Relaxed crystal structures

Mg2GeSiP4 (I-4), relaxed in r2SCAN+rVV10:
{"group": "I-4", "cell": {"a": 5.739, "c": 10.347}, "sites": [["Mg", "2a", 0, 0, 0], ["Mg", "2c", 0, 0.5, 0.25], ["Si", "2b", 0, 0, 0.5], ["Ge", "2d", 0, 0.5, 0.75], ["P", "8g", 0.2863, 0.256, 0.1219]]}

GeSi4H2Cl (C2/m), relaxed in r2SCAN+rVV10:
{"group": "C2/m", "cell": {"a": 17.001, "b": 3.883, "c": 9.399, "beta": 91.95}, "sites": [["Ge", "4i", 0.9755, 0, 0.1196], ["Si", "4i", 0.085, 0, 0.2837], ["Si", "4i", 0.6599, 0, 0.2491], ["Si", "4i", 0.7119, 0, 0.0188], ["Si", "4i", 0.3964, 0, 0.1441], ["Cl", "4i", 0.3574, 0, 0.3522], ["H", "4i", 0.0545, 0, 0.4304], ["H", "4i", 0.7268, 0, 0.3555]]}

GeMoS2Cl4 (P312), relaxed in r2SCAN+rVV10:
{"group": "P312", "cell": {"a": 6.337, "c": 24.707}, "sites": [["Mo", "1a", 0, 0, 0], ["Mo", "3j", 0.5001, 0.4999, 0], ["S", "2i", "2/3", "1/3", 0.0632], ["S", "6l", 0.1673, 0.3335, 0.063], ["Ge", "2g", 0, 0, 0.2309], ["Ge", "2h", "1/3", "2/3", 0.4053], ["Cl", "6l", 0.3259, 0.0226, 0.2023], ["Cl", "2g", 0, 0, 0.3164], ["Cl", "2h", "1/3", "2/3", 0.3198], ["Cl", "6l", 0.016, 0.6618, 0.4341]]}

GeSi4H2Br (C2/m), relaxed in r2SCAN+rVV10:
{"group": "C2/m", "cell": {"a": 16.732, "b": 3.883, "c": 10.781, "beta": 103.03}, "sites": [["Ge", "4i", 0.9891, 0, 0.1083], ["Si", "4i", 0.1201, 0, 0.252], ["Si", "4i", 0.6919, 0, 0.2209], ["Si", "4i", 0.7124, 0, 0.0124], ["Si", "4i", 0.4132, 0, 0.1374], ["Br", "4i", 0.0984, 0, 0.45], ["H", "4i", 0.3981, 0, 0.2688], ["H", "4i", 0.774, 0, 0.3106]]}

GeSi4H2Br (C2/m), relaxed in r2SCAN+rVV10:
{"group": "C2/m", "cell": {"a": 16.556, "b": 3.889, "c": 11.601, "beta": 117.63}, "sites": [["Ge", "4i", 0.0619, 0, 0.111], ["Si", "4i", 0.0003, 0, 0.2602], ["Si", "4i", 0.413, 0, 0.2295], ["Si", "4i", 0.2942, 0, 0.0146], ["Si", "4i", 0.6516, 0, 0.1392], ["Br", "4i", 0.1209, 0, 0.4597], ["H", "4i", 0.7311, 0, 0.2721], ["H", "4i", 0.3714, 0, 0.3192]]}

GeSi4H2Br (C2/m), relaxed in r2SCAN+rVV10:
{"group": "C2/m", "cell": {"a": 17.328, "b": 3.888, "c": 9.747, "beta": 96.12}, "sites": [["Ge", "4i", 0.7545, 0, 0.7917], ["Si", "4i", 0.8672, 0, 0.9563], ["Si", "4i", 0.8209, 0, 0.1736], ["Si", "4i", 0.4408, 0, 0.9286], ["Si", "4i", 0.7774, 0, 0.5525], ["Br", "4i", 0.4745, 0, 0.711], ["H", "4i", 0.8868, 0, 0.2845], ["H", "4i", 0.8619, 0, 0.539]]}

GeSi4H2Br (C2/m), relaxed in r2SCAN+rVV10:
{"group": "C2/m", "cell": {"a": 17.079, "b": 3.892, "c": 10.187, "beta": 107.97}, "sites": [["Ge", "4i", 0.0493, 0, 0.114], ["Si", "4i", 0.9712, 0, 0.2707], ["Si", "4i", 0.3899, 0, 0.237], ["Si", "4i", 0.2914, 0, 0.015], ["Si", "4i", 0.6327, 0, 0.1434], ["Br", "4i", 0.3282, 0, 0.4046], ["H", "4i", 0.0289, 0, 0.4139], ["H", "4i", 0.6899, 0, 0.2867]]}

GeSi4H2I (C2/m), relaxed in r2SCAN+rVV10:
{"group": "C2/m", "cell": {"a": 16.497, "b": 3.916, "c": 11.852, "beta": 115.82}, "sites": [["Ge", "4i", 0.0592, 0, 0.1073], ["Si", "4i", 0.9936, 0, 0.2511], ["Si", "4i", 0.4074, 0, 0.221], ["Si", "4i", 0.2937, 0, 0.0138], ["Si", "4i", 0.6482, 0, 0.1346], ["I", "4i", 0.123, 0, 0.4607], ["H", "4i", 0.725, 0, 0.2626], ["H", "4i", 0.3624, 0, 0.3063]]}

Cs4SnGeSi2 (C2/c), relaxed in r2SCAN+rVV10:
{"group": "I2/a", "cell": {"a": 11.319, "b": 11.706, "c": 18.831, "beta": 89.3}, "sites": [["Cs", "8f", 0.3558, 0.0062, 0.2543], ["Cs", "4e", 0.25, 0.3885, 0], ["Cs", "4e", 0.25, 0.8994, 0], ["Cs", "8f", 0.1148, 0.1332, 0.1268], ["Cs", "8f", 0.8843, 0.3765, 0.1147], ["Si", "8f", 0.0583, 0.1649, 0.9226], ["Si", "8f", 0.9455, 0.3416, 0.9219], ["Ge", "8f", 0.103, 0.3119, 0.8302], ["Sn", "8f", 0.8957, 0.1911, 0.8199]]}
